Relaxed structures: Hg0.3125Zn0.6875Se/Zn0.625Cd0.375Se on Zn0.625Cd0.375Se(001)

Each layer is strained to the substrate's lattice, and an alloy is one quasirandom cell.

A superlattice of the two layers (Cd7Hg9Se48Zn32), relaxed in r2SCAN:
96
Lattice="8.235 0 0 0 8.235 0 0 0 34.8058" pbc="T T T"
Hg 0.052 4.139 0.72
Zn 4.088 4.141 0.704
Hg 0.045 8.211 0.735
Hg 4.076 8.212 0.664
Se 6.058 4.246 2.151
Se 2.187 4.112 2.295
Se 6.161 8.124 2.286
Se 2.077 0.007 2.423
Zn 2.084 2.084 3.736
Hg 6.169 2.109 3.701
Zn 2.081 6.151 3.719
Zn 6.152 6.15 3.69
Se 4.139 6.168 5.091
Se 8.211 6.155 5.053
Se 0.113 2.063 5.204
Se 4.012 2.06 5.234
Zn 4.135 4.152 6.5
Zn 8.217 4.151 6.492
Zn 4.137 8.194 6.505
Zn 8.215 8.187 6.498
Se 2.061 4.24 7.791
Se 2.068 8.098 7.822
Se 6.172 4.114 7.878
Se 6.162 8.232 7.915
Hg 2.089 2.064 9.293
Zn 6.148 2.08 9.287
Zn 2.085 6.148 9.283
Zn 6.148 6.15 9.28
Se 0.008 6.148 10.564
Se 8.11 2.068 10.725
Se 4.103 6.044 10.69
Se 4.241 2.18 10.844
Hg 0.043 4.166 12.339
Zn 4.111 4.161 12.297
Hg 0.035 8.164 12.26
Hg 4.101 8.177 12.26
Se 6.059 4.283 13.787
Se 2.196 4.124 13.876
Se 6.196 8.097 13.876
Se 2.052 8.234 13.955
Zn 2.07 2.073 15.279
Hg 6.201 2.099 15.256
Zn 2.071 6.167 15.294
Zn 6.188 6.17 15.337
Se 4.012 1.965 16.746
Se 0.018 6.146 16.694
Se 4.121 6.265 16.66
Se 0.129 2.086 16.786
Zn 0.026 4.141 18.14
Zn 0.022 8.211 18.086
Zn 4.104 8.209 18.142
Cd 4.118 4.141 18.204
Se 2.046 8.209 19.495
Se 6.197 8.23 19.475
Se 6.321 4.121 19.637
Se 1.933 4.133 19.651
Zn 2.022 2.013 20.892
Zn 6.223 2.014 20.92
Zn 2.024 6.216 20.933
Zn 6.225 6.222 20.931
Se 4.103 2.054 22.191
Se 4.112 6.183 22.211
Se 0.027 1.942 22.327
Se 0.021 6.298 22.346
Zn 0.04 0.009 23.83
Cd 4.033 0.007 23.847
Cd 0.056 4.115 23.824
Cd 4.037 4.113 23.835
Se 6.278 0.005 25.206
Se 1.915 0.003 25.434
Se 6.168 4.122 25.351
Se 2.04 4.121 25.575
Zn 2.001 2.019 26.882
Cd 6.227 2.011 26.883
Zn 2.002 6.223 26.888
Cd 6.227 6.234 26.886
Se 4.008 1.927 28.277
Se 4.008 6.32 28.288
Se 0.101 2.045 28.449
Se 0.102 6.198 28.459
Cd 4.088 4.119 29.717
Zn 4.076 0.014 29.787
Zn 0.033 4.116 29.789
Zn 0.031 0.01 29.852
Se 2.086 0.016 31.235
Se 6.141 0.01 31.166
Se 6.26 4.111 31.197
Se 1.973 4.107 31.26
Zn 6.151 6.178 32.543
Zn 2.072 2.062 32.616
Zn 6.152 2.06 32.577
Zn 2.071 6.179 32.561
Se 8.233 6.192 33.847
Se 8.224 2.044 33.901
Se 4.103 6.048 33.939
Se 4.118 2.188 33.992
